Relaxed structures from a DFT study of randomly placed interstitial H atoms in Ta (Im-3m); 6.0 per 100 lattice sites

They can include metastable forms, forms that only their symmetry keeps from distorting, and reference structures, such as a clean host or a free molecule. Many lattices were held, and may come from another functional. Learned potentials proposed many of the starting structures, and made any amorphous part.

A periodic cell (12 H and 200 Ta atoms), relaxed in PBEsol with the lattice free:
212
Lattice="-3.2815 -6.5659 -13.1297 3.2745 -13.1363 6.5688 -14.7766 -1.6505 4.9306" pbc="T T T"
Ta -4.931 -8.209 -11.489
Ta -3.287 -6.561 -9.851
Ta -6.574 -9.846 -9.842
Ta -3.355 -9.847 -9.819
H -11.491 -7.389 -9.841
Ta -6.563 -6.567 -9.849
Ta -1.64 -14.782 -8.207
Ta -8.201 -11.49 -8.183
Ta -4.949 -11.499 -8.208
Ta -1.648 -11.491 -8.2
Ta -14.778 -8.2 -8.21
Ta -8.208 -8.213 -8.204
Ta -4.94 -8.198 -8.204
Ta -1.645 -8.194 -8.197
Ta -4.923 -4.923 -8.209
Ta -11.491 -8.252 -8.136
Ta -3.252 -16.485 -6.565
Ta -6.591 -16.43 -6.554
H -4.107 -14.782 -6.562
Ta -13.127 -13.081 -6.598
Ta -9.842 -13.14 -6.551
Ta -3.254 -13.078 -6.567
Ta -13.128 -9.865 -6.551
Ta -3.289 -9.881 -6.634
Ta -16.417 -9.796 -6.602
Ta -6.579 -9.847 -6.561
Ta -13.132 -6.579 -6.558
Ta -9.856 -6.574 -6.56
Ta -6.586 -6.562 -6.569
Ta -3.283 -6.544 -6.575
Ta -6.585 -13.13 -6.549
Ta -9.848 -9.862 -6.544
H -13.134 -14.78 -5.732
H -16.418 -11.497 -5.725
Ta -4.916 -18.058 -4.922
Ta -1.64 -18.072 -4.915
Ta -8.212 -18.049 -4.931
Ta -14.842 -14.785 -4.885
Ta -11.427 -14.788 -4.882
Ta -8.212 -14.779 -4.909
Ta -4.968 -14.778 -4.858
Ta -1.617 -14.782 -4.933
Ta -14.707 -11.494 -4.882
Ta -11.486 -11.499 -4.909
Ta -8.219 -11.497 -4.918
Ta -4.937 -11.509 -4.928
Ta -1.621 -11.491 -4.934
H -3.282 -9.047 -4.923
Ta -14.784 -8.215 -4.929
Ta -11.493 -8.217 -4.919
Ta -8.211 -8.206 -4.924
Ta -4.981 -8.168 -4.932
Ta -1.591 -8.162 -4.923
Ta -8.229 -4.936 -4.92
Ta -4.932 -4.925 -4.93
Ta -1.638 -4.931 -4.929
Ta -9.924 -19.669 -3.278
Ta -6.51 -19.669 -3.278
Ta -13.146 -16.437 -3.276
Ta -9.844 -16.44 -3.278
Ta -6.589 -16.432 -3.267
Ta -3.287 -16.418 -3.281
Ta 0.003 -16.424 -3.299
Ta -9.845 -13.138 -3.271
Ta -6.596 -13.14 -3.272
Ta -3.245 -13.14 -3.347
Ta 0.003 -13.135 -3.301
Ta -13.13 -9.853 -3.279
Ta -9.853 -9.86 -3.295
Ta -6.573 -9.845 -3.298
Ta -0.013 -9.835 -3.276
Ta -16.425 -6.591 -3.29
Ta -13.146 -6.584 -3.299
Ta -9.855 -6.557 -3.297
Ta -6.564 -6.551 -3.293
Ta -3.278 -6.541 -3.282
Ta -6.573 -3.284 -3.272
Ta -3.284 -3.294 -3.255
Ta -13.117 -13.133 -3.248
Ta -3.291 -9.886 -3.216
Ta -11.493 -14.826 -1.698
Ta -1.594 -14.788 -1.71
Ta -11.559 -8.209 -1.675
Ta -8.152 -8.203 -1.677
Ta -4.923 -8.204 -1.665
Ta -14.777 -5.002 -1.669
Ta -14.781 -18.073 -1.635
Ta -11.516 -18.063 -1.631
Ta -8.218 -18.053 -1.624
Ta -4.932 -18.068 -1.635
Ta -14.782 -14.784 -1.637
Ta -8.213 -14.784 -1.623
Ta -4.979 -14.835 -1.633
H -4.092 -13.143 -1.638
Ta -14.781 -11.479 -1.634
Ta -11.486 -11.479 -1.638
Ta -8.205 -11.491 -1.634
Ta -1.625 -11.497 -1.628
Ta -4.979 -11.446 -1.629
Ta -14.771 -8.207 -1.645
Ta -1.648 -8.21 -1.634
Ta -11.49 -4.928 -1.633
Ta -8.209 -4.925 -1.647
Ta -4.912 -4.921 -1.646
Ta -1.642 -4.922 -1.637
Ta -1.638 -1.644 -1.633
H -9.855 -8.214 -0.824
Ta -6.525 -6.571 -0.061
Ta -13.146 -19.711 0
Ta -3.33 -16.481 0.01
Ta -13.143 -16.449 0.004
Ta -9.847 -16.443 0.008
Ta -6.587 -16.434 0.017
Ta 0.008 -16.429 -0.001
H -2.422 -14.792 0.007
H -11.501 -13.97 0.007
Ta -13.199 -13.1 0.007
Ta -9.799 -13.11 0.019
Ta -6.593 -13.137 0.027
Ta 0.02 -13.142 0.004
Ta -9.86 -9.918 0.041
Ta -3.327 -9.856 -0.047
Ta 0.017 -9.852 -0.007
Ta -13.142 -9.849 0.007
Ta -6.578 -9.832 0.011
Ta -13.141 -6.575 0.004
Ta -3.282 -6.56 0.001
Ta -0.006 -6.568 -0.013
Ta -9.865 -6.51 0.031
Ta -9.861 -3.282 -0.006
Ta -6.564 -3.292 -0.006
Ta -3.283 -3.278 0.013
Ta -0.011 -3.284 -0.01
Ta -3.285 -13.092 0.082
Ta -11.496 -18.076 1.647
Ta -8.216 -18.065 1.641
H -2.452 -9.858 1.647
Ta -4.929 -8.212 1.647
Ta -1.614 -8.151 1.639
H -7.366 -6.565 1.649
Ta -4.908 -4.922 1.649
Ta -1.65 -4.918 1.641
Ta -8.212 -1.68 1.58
Ta -4.926 -1.644 1.646
Ta -11.5 -14.826 1.711
Ta -8.218 -14.79 1.652
Ta -4.949 -14.78 1.668
Ta -1.607 -14.789 1.73
Ta 1.579 -14.786 1.688
Ta -1.603 -11.557 1.663
Ta -11.504 -11.49 1.664
Ta -8.21 -11.506 1.667
Ta -4.958 -11.491 1.665
Ta -8.243 -8.261 1.661
Ta -14.768 -8.208 1.652
Ta -11.51 -8.212 1.662
Ta -14.776 -4.947 1.663
Ta -11.487 -4.923 1.664
Ta -8.238 -4.862 1.651
Ta -13.151 -16.441 3.281
Ta -9.849 -16.44 3.285
Ta -6.579 -16.42 3.289
Ta -6.579 -13.152 3.295
Ta -3.287 -13.151 3.311
Ta -13.143 -13.128 3.283
Ta -9.858 -13.143 3.288
Ta 0.003 -13.147 3.321
Ta -13.142 -9.854 3.287
Ta -9.863 -9.867 3.298
Ta -6.574 -9.853 3.297
Ta -3.336 -9.861 3.338
Ta 0.01 -9.858 3.288
Ta -13.147 -6.583 3.294
Ta -9.869 -6.566 3.297
Ta -3.298 -6.561 3.276
Ta -0.006 -6.566 3.281
Ta -13.133 -3.289 3.289
Ta -9.864 -3.288 3.294
Ta -6.557 -3.301 3.289
Ta -6.528 -6.572 3.356
Ta -8.219 -14.786 4.933
Ta -4.934 -14.786 4.931
Ta -1.65 -14.785 4.95
Ta -11.502 -14.73 4.903
Ta -11.503 -11.508 4.917
Ta -8.214 -11.518 4.924
Ta -4.944 -11.505 4.949
Ta -1.652 -11.505 4.942
Ta 1.65 -11.506 4.924
Ta -11.505 -8.228 4.908
Ta -8.2 -8.209 4.923
Ta -1.687 -8.215 4.862
Ta -11.491 -4.924 4.907
Ta -8.204 -4.92 4.93
Ta -4.93 -8.216 4.957
H -11.499 -16.435 5.752
Ta -9.855 -9.916 6.531
Ta -13.143 -6.634 6.536
Ta -9.799 -16.427 6.619
Ta -13.141 -13.137 6.573
Ta -9.864 -13.143 6.569
Ta -6.576 -13.145 6.565
Ta -3.291 -13.139 6.571
Ta -0.002 -13.144 6.58
Ta -13.148 -9.859 6.568
Ta -6.572 -9.86 6.573
Ta -11.501 -14.777 8.229
Ta -8.216 -14.776 8.222
Ta -11.499 -11.506 8.21
Ta -8.237 -11.5 8.196
Ta -9.866 -13.133 9.851
Ta -11.503 -14.777 11.492

A periodic cell (12 H and 200 Ta atoms), relaxed in PBEsol with the lattice free:
212
Lattice="-0.0049 -6.5516 -13.1362 -13.1273 -6.5579 3.2823 -6.5799 13.1373 -6.5873" pbc="T T T"
Ta -8.228 4.935 -18.058
Ta -19.648 0.028 -16.394
Ta -16.419 0.031 -16.422
Ta -13.153 0.032 -16.431
Ta -6.651 0.042 -16.379
Ta -9.895 0.052 -16.423
Ta -13.151 3.308 -16.435
Ta -9.869 3.309 -16.435
Ta -6.593 3.309 -16.436
Ta -6.584 6.585 -16.437
H -7.409 -3.258 -14.751
Ta -18.062 -1.613 -14.788
Ta -14.782 -1.608 -14.786
Ta -11.511 -1.607 -14.784
Ta -8.266 -1.553 -14.776
Ta -4.919 -1.623 -14.759
Ta -18.055 1.668 -14.778
Ta -14.785 1.664 -14.795
Ta -11.515 1.67 -14.794
Ta -8.244 1.681 -14.778
Ta -4.956 1.668 -14.775
Ta -11.509 4.943 -14.797
Ta -8.223 4.94 -14.797
Ta -4.959 4.949 -14.805
Ta -16.423 3.299 -13.159
Ta -13.145 3.298 -13.162
Ta -9.862 3.304 -13.153
Ta -9.861 6.578 -13.163
Ta -6.585 6.579 -13.153
Ta -13.13 -6.56 -13.068
Ta -3.35 -6.551 -13.09
Ta -16.352 -6.517 -13.091
Ta -9.864 -6.546 -13.127
Ta -6.574 -6.544 -13.119
Ta -6.531 -3.264 -13.062
Ta -3.287 -3.265 -13.125
Ta -16.443 -3.24 -13.147
Ta -13.144 -3.236 -13.134
Ta -9.858 -3.243 -13.126
Ta -16.42 0.026 -13.149
Ta -13.148 0.024 -13.147
Ta -9.877 0.035 -13.139
Ta -6.582 0.02 -13.143
Ta -3.286 0.008 -13.138
Ta -6.588 3.308 -13.145
Ta -14.764 -8.192 -11.478
Ta -11.486 -8.201 -11.478
Ta -8.217 -8.189 -11.487
Ta -4.948 -8.193 -11.477
Ta -14.761 -4.893 -11.488
Ta -11.491 -4.9 -11.493
Ta -8.211 -4.906 -11.48
Ta -4.932 -4.914 -11.46
Ta -1.645 -4.906 -11.471
Ta -14.787 -1.612 -11.512
Ta -11.499 -1.62 -11.501
Ta -8.206 -1.621 -11.498
Ta -4.915 -1.626 -11.482
Ta -4.954 1.648 -11.516
Ta -18.064 1.662 -11.505
Ta -14.779 1.665 -11.514
Ta -11.505 1.665 -11.511
Ta -8.221 1.66 -11.508
Ta -14.786 4.924 -11.526
Ta -11.497 4.925 -11.526
Ta -8.226 4.945 -11.513
Ta -4.96 4.949 -11.519
Ta -8.219 8.21 -11.52
Ta -16.471 -3.258 -9.935
Ta -13.119 -3.269 -9.89
Ta -9.837 -3.273 -9.873
Ta -6.563 -3.265 -9.851
Ta -16.436 0.037 -9.877
Ta -13.13 0.044 -9.889
Ta -9.842 0.022 -9.882
Ta -6.573 0.007 -9.88
Ta -3.287 0.002 -9.871
Ta -19.69 3.285 -9.876
Ta -16.418 3.298 -9.866
Ta -13.14 3.3 -9.876
Ta -9.861 3.302 -9.87
Ta -6.588 3.294 -9.878
Ta -13.143 6.508 -9.914
Ta -9.853 6.575 -9.87
Ta -6.584 6.577 -9.877
Ta -6.557 9.826 -9.878
Ta -13.131 -9.836 -9.843
Ta -9.849 -9.837 -9.843
Ta -13.116 -6.568 -9.85
Ta -9.85 -6.551 -9.85
Ta -6.579 -6.556 -9.843
Ta -3.289 -6.557 -9.849
Ta -3.275 -3.276 -9.845
Ta -3.334 3.299 -9.819
Ta -14.802 -1.559 -8.271
Ta -11.429 -1.62 -8.275
Ta -4.953 1.639 -8.26
Ta -14.767 -8.2 -8.211
Ta -11.488 -8.203 -8.211
Ta -8.206 -8.197 -8.213
Ta -14.739 -4.981 -8.223
Ta -11.492 -4.922 -8.222
Ta -8.212 -4.922 -8.226
Ta -4.923 -4.917 -8.217
Ta -1.644 -4.92 -8.208
H -15.593 -3.284 -8.237
Ta -8.211 -1.629 -8.234
Ta -4.926 -1.633 -8.228
Ta -1.641 -1.644 -8.217
Ta -18.058 1.653 -8.232
Ta -14.774 1.673 -8.228
Ta -11.493 1.671 -8.229
Ta -8.222 1.653 -8.244
Ta -18.061 4.931 -8.234
Ta -14.785 4.93 -8.229
Ta -11.505 4.937 -8.232
Ta -8.223 4.945 -8.235
Ta -4.951 4.945 -8.232
Ta -11.444 8.214 -8.194
Ta -8.217 8.211 -8.234
H -13.12 -1.624 -7.379
Ta -6.581 3.266 -6.662
Ta -13.134 -9.837 -6.561
Ta -13.124 -6.579 -6.569
Ta -9.846 -6.565 -6.582
Ta -6.57 -6.566 -6.575
Ta -9.851 -3.29 -6.599
Ta -6.578 -3.294 -6.602
Ta -3.278 -3.299 -6.585
Ta -16.424 0.026 -6.598
Ta -9.857 0.021 -6.604
Ta -6.574 0.013 -6.609
Ta -3.284 0.032 -6.637
Ta -13.13 0.09 -6.553
Ta -16.415 3.301 -6.588
Ta -13.144 3.304 -6.579
Ta -9.874 3.317 -6.593
Ta -3.343 3.274 -6.63
Ta -16.447 6.556 -6.567
Ta -13.146 6.554 -6.56
Ta -9.864 6.589 -6.581
Ta -6.589 6.6 -6.609
Ta -9.848 9.855 -6.577
Ta -6.588 9.866 -6.598
Ta -13.121 -3.333 -6.548
Ta -14.775 -4.926 -4.955
Ta -8.223 -4.938 -4.975
Ta -4.908 -4.927 -4.961
Ta -8.217 -1.681 -4.999
Ta -4.975 -1.656 -4.965
Ta -14.792 -1.624 -4.957
Ta -11.482 -1.631 -4.955
Ta -4.925 1.64 -4.951
Ta -8.225 1.701 -4.978
H -6.59 4.155 -4.979
Ta -4.864 4.925 -4.979
Ta -4.941 8.287 -4.977
Ta -11.484 -8.199 -4.926
Ta -11.487 -4.944 -4.941
Ta -1.571 -1.695 -4.923
H -3.262 -0.828 -4.938
Ta -1.633 1.595 -4.897
Ta -18.061 1.657 -4.949
Ta -14.783 1.67 -4.934
Ta -11.501 1.674 -4.932
Ta -18.058 4.944 -4.945
Ta -14.777 4.938 -4.933
Ta -11.517 4.945 -4.936
Ta -8.298 4.984 -4.944
Ta -14.787 8.217 -4.94
Ta -11.508 8.227 -4.94
Ta -8.226 8.224 -4.935
H -8.215 0.007 -4.116
H -4.931 6.6 -4.071
Ta -6.524 -3.235 -3.357
Ta -13.127 -6.571 -3.287
Ta -9.851 -6.568 -3.288
Ta -13.072 -3.274 -3.339
Ta -9.911 -3.286 -3.333
Ta -3.283 -3.314 -3.293
Ta -16.402 0.033 -3.317
Ta -13.138 -0.013 -3.349
Ta -9.921 0 -3.257
Ta -6.508 0.012 -3.257
Ta -16.429 3.326 -3.307
Ta -13.145 3.322 -3.297
Ta -9.869 3.315 -3.305
Ta -6.539 3.269 -3.297
Ta -3.292 3.3 -3.285
Ta -3.289 0.017 -3.235
H -6.58 -4.921 -2.462
H -14.773 -3.268 -2.483
H -8.207 -3.297 -2.457
Ta -1.635 -1.703 -1.676
Ta -14.833 1.704 -1.65
Ta -1.634 1.704 -1.671
Ta -8.267 -4.983 -1.568
Ta -11.489 -4.923 -1.645
Ta -11.499 -1.663 -1.635
Ta -14.774 -1.573 -1.617
Ta -8.218 -1.587 -1.596
Ta -4.919 -1.64 -1.63
H -13.134 0.835 -1.641
Ta -8.248 1.597 -1.625
Ta -4.902 1.646 -1.613
Ta -11.439 1.705 -1.644
H -1.64 -0.001 -0.814
Ta -13.108 -6.571 -0.016
Ta -13.116 -3.268 0.003
Ta -9.868 -3.285 0.028
Ta -6.562 -3.271 0.038
Ta -11.489 -4.922 1.647

A periodic cell (12 H and 200 Ta atoms), relaxed in PBEsol with the lattice free:
212
Lattice="-0.0003 -6.568 13.1333 0.0001 -13.1343 -6.5657 16.4253 0.0001 -0.0003" pbc="T T T"
Ta 13.149 -13.13 -6.563
Ta 3.282 -13.129 -6.539
Ta 6.495 -13.129 -6.52
Ta 9.92 -13.138 -6.526
Ta 1.64 -11.477 -4.922
Ta 4.924 -11.47 -4.915
Ta 8.214 -11.482 -4.905
Ta 11.506 -11.486 -4.914
Ta 14.782 -11.491 -4.919
H 2.492 -14.772 -3.285
Ta 9.855 -13.168 -3.349
Ta 3.316 -13.061 -3.274
Ta 6.565 -13.125 -3.276
Ta 13.147 -13.128 -3.281
Ta 16.41 -13.116 -3.283
Ta 0.001 -9.851 -3.281
Ta 3.287 -9.838 -3.281
Ta 6.564 -9.824 -3.289
Ta 9.851 -9.821 -3.291
Ta 13.148 -9.837 -3.289
Ta 3.282 -6.564 -3.281
Ta 16.421 -6.569 -3.282
H 9.853 -12.302 -1.65
Ta 14.783 -8.215 -1.651
Ta 1.647 -4.936 -1.656
Ta 8.25 -4.924 -1.714
Ta 14.771 -4.93 -1.662
Ta 1.607 -14.769 -1.582
Ta 4.948 -14.769 -1.631
Ta 8.203 -14.786 -1.637
Ta 11.503 -14.78 -1.644
Ta 14.786 -14.76 -1.639
Ta 1.641 -11.483 -1.644
Ta 4.934 -11.469 -1.634
Ta 14.784 -11.483 -1.644
Ta 8.147 -11.446 -1.647
Ta 11.559 -11.448 -1.645
Ta 1.644 -8.214 -1.648
Ta 4.912 -8.208 -1.642
Ta 8.205 -8.203 -1.647
Ta 11.498 -8.201 -1.642
Ta 4.906 -4.929 -1.648
Ta 11.502 -4.924 -1.648
Ta 3.297 -16.411 0.011
Ta 6.574 -16.412 0.001
Ta 9.849 -16.403 -0.008
Ta 13.13 -16.396 0
Ta 16.42 -16.409 0.029
Ta 3.278 -13.135 -0.003
Ta 6.566 -13.127 -0.002
Ta 13.146 -13.131 -0.004
Ta 16.419 -13.127 0.006
Ta 0.006 -9.858 -0.013
Ta 3.279 -9.853 0.001
Ta 6.548 -9.839 0.006
Ta 9.845 -9.823 -0.01
Ta 13.152 -9.839 0
Ta 0 -6.636 -0.037
Ta 3.288 -6.571 0.004
Ta 6.529 -6.627 0
Ta 9.862 -6.564 -0.017
Ta 13.137 -6.561 -0.008
H 7.417 -4.935 -0.002
Ta 3.286 -3.307 0.02
Ta 9.875 -3.277 -0.003
Ta 13.135 -3.283 -0.004
Ta 6.54 -3.235 0.017
Ta 16.41 -3.238 -0.037
Ta 9.857 -13.155 0.058
H 0.01 -4.938 0.829
Ta 1.638 -14.771 1.644
Ta 4.922 -14.769 1.633
Ta 8.208 -14.776 1.645
Ta 11.5 -14.777 1.644
Ta 14.785 -14.769 1.646
Ta 1.644 -11.499 1.64
Ta 4.92 -11.5 1.638
Ta 8.206 -11.484 1.632
Ta 11.501 -11.487 1.63
Ta 14.795 -11.51 1.638
Ta 1.646 -8.232 1.635
Ta 8.207 -8.201 1.626
Ta 11.467 -8.195 1.572
Ta 14.796 -8.226 1.626
Ta 11.491 -4.916 1.648
Ta 11.517 -1.651 1.64
Ta 1.605 -1.626 1.582
Ta 14.776 -1.616 1.634
Ta 4.916 -8.226 1.654
Ta 1.713 -4.938 1.676
Ta 4.925 -4.942 1.662
Ta 8.252 -4.923 1.71
Ta 14.72 -4.912 1.66
Ta 4.925 -1.637 1.661
Ta 8.211 -1.649 1.653
Ta 9.855 -13.117 3.216
Ta 9.839 -9.821 3.218
Ta 0.004 -16.405 3.281
Ta 3.277 -16.413 3.281
Ta 6.55 -16.415 3.27
Ta 9.862 -16.423 3.272
Ta 13.152 -16.422 3.281
Ta 0.01 -13.137 3.283
Ta 3.278 -13.136 3.28
Ta 6.545 -13.145 3.275
Ta 13.167 -13.149 3.279
Ta 0.005 -9.862 3.278
Ta 3.279 -9.859 3.282
Ta 6.561 -9.86 3.282
Ta 13.186 -9.921 3.281
H 12.345 -8.216 3.274
Ta 3.304 -6.582 3.3
Ta 6.576 -6.573 3.294
Ta 9.843 -6.562 3.293
Ta 16.423 -6.641 3.268
Ta 13.164 -6.501 3.295
Ta 3.336 -3.345 3.303
Ta 6.579 -3.287 3.301
Ta 9.858 -3.28 3.298
Ta 13.126 -3.274 3.296
Ta 16.415 -3.218 3.265
H 0.006 -4.927 4.107
Ta 11.509 -18.051 4.946
Ta 14.799 -18.056 4.93
Ta 4.909 -18.05 4.933
Ta 8.206 -17.993 4.904
Ta 1.641 -14.771 4.927
Ta 4.915 -14.782 4.922
Ta 8.144 -14.815 4.916
Ta 11.568 -14.82 4.926
Ta 14.792 -14.786 4.924
H 9.856 -13.979 4.922
Ta 1.641 -11.498 4.924
Ta 4.915 -11.507 4.915
Ta 8.136 -11.523 4.92
Ta 11.576 -11.524 4.917
Ta 14.804 -11.515 4.929
H 9.856 -10.702 4.914
Ta 1.639 -8.224 4.927
Ta 4.928 -8.22 4.918
Ta 8.199 -8.194 4.922
Ta 14.81 -8.216 4.933
Ta 4.944 -4.945 4.941
Ta 8.21 -4.927 4.93
Ta 11.493 -4.916 4.933
Ta 1.636 -17.98 4.965
Ta 11.472 -8.197 4.973
Ta 1.711 -4.935 4.969
Ta 14.729 -4.916 4.965
Ta 6.566 -9.866 6.543
Ta 16.411 -19.69 6.57
Ta -0.002 -16.403 6.576
Ta 3.285 -16.397 6.576
Ta 6.553 -16.424 6.57
Ta 9.857 -16.434 6.579
Ta 13.153 -16.429 6.575
Ta 0.007 -13.137 6.572
Ta 3.277 -13.134 6.564
Ta 6.545 -13.149 6.567
Ta 9.859 -13.118 6.627
Ta 13.163 -13.147 6.57
Ta 0.007 -9.852 6.572
Ta 3.271 -9.868 6.55
Ta 13.158 -9.863 6.553
Ta 9.839 -9.831 6.618
Ta 0 -6.581 6.584
Ta 3.301 -6.579 6.571
Ta 6.572 -6.57 6.556
Ta 9.836 -6.563 6.559
Ta 13.133 -6.571 6.557
Ta 4.931 -8.262 8.126
Ta 1.641 -14.767 8.213
Ta 4.927 -14.768 8.208
Ta 8.215 -14.777 8.207
Ta 11.493 -14.775 8.21
Ta 14.783 -14.774 8.212
Ta 1.64 -11.499 8.214
Ta 4.922 -11.5 8.207
Ta 8.212 -11.493 8.211
Ta 11.508 -11.489 8.209
Ta 14.784 -11.495 8.207
Ta 11.497 -8.263 8.182
Ta 1.638 -8.224 8.196
Ta 8.202 -8.203 8.221
Ta 14.778 -8.219 8.194
Ta 1.637 -4.913 8.185
Ta 4.935 -4.907 8.195
Ta 8.22 -4.916 8.203
Ta 11.49 -4.865 8.174
Ta 14.772 -4.922 8.193
H 11.497 -6.563 9.036
Ta 6.574 -13.132 9.841
Ta 9.866 -13.132 9.83
Ta 13.136 -13.13 9.848
Ta -0.001 -9.861 9.847
Ta 3.275 -9.885 9.85
Ta 6.57 -9.886 9.84
Ta 9.868 -9.857 9.833
Ta 13.139 -9.86 9.848
H 4.949 -7.45 9.834
Ta 16.362 -6.565 9.806
Ta 3.283 -6.539 9.816
Ta 6.617 -6.532 9.842
Ta 9.8 -6.561 9.882
Ta 13.204 -6.566 9.884
H 1.613 -6.552 10.708
Ta 1.64 -8.271 11.516
Ta 8.203 -8.266 11.468
Ta 11.509 -8.216 11.51
Ta 14.786 -8.202 11.486
Ta 4.904 -8.24 11.561
H 8.205 -6.564 12.345
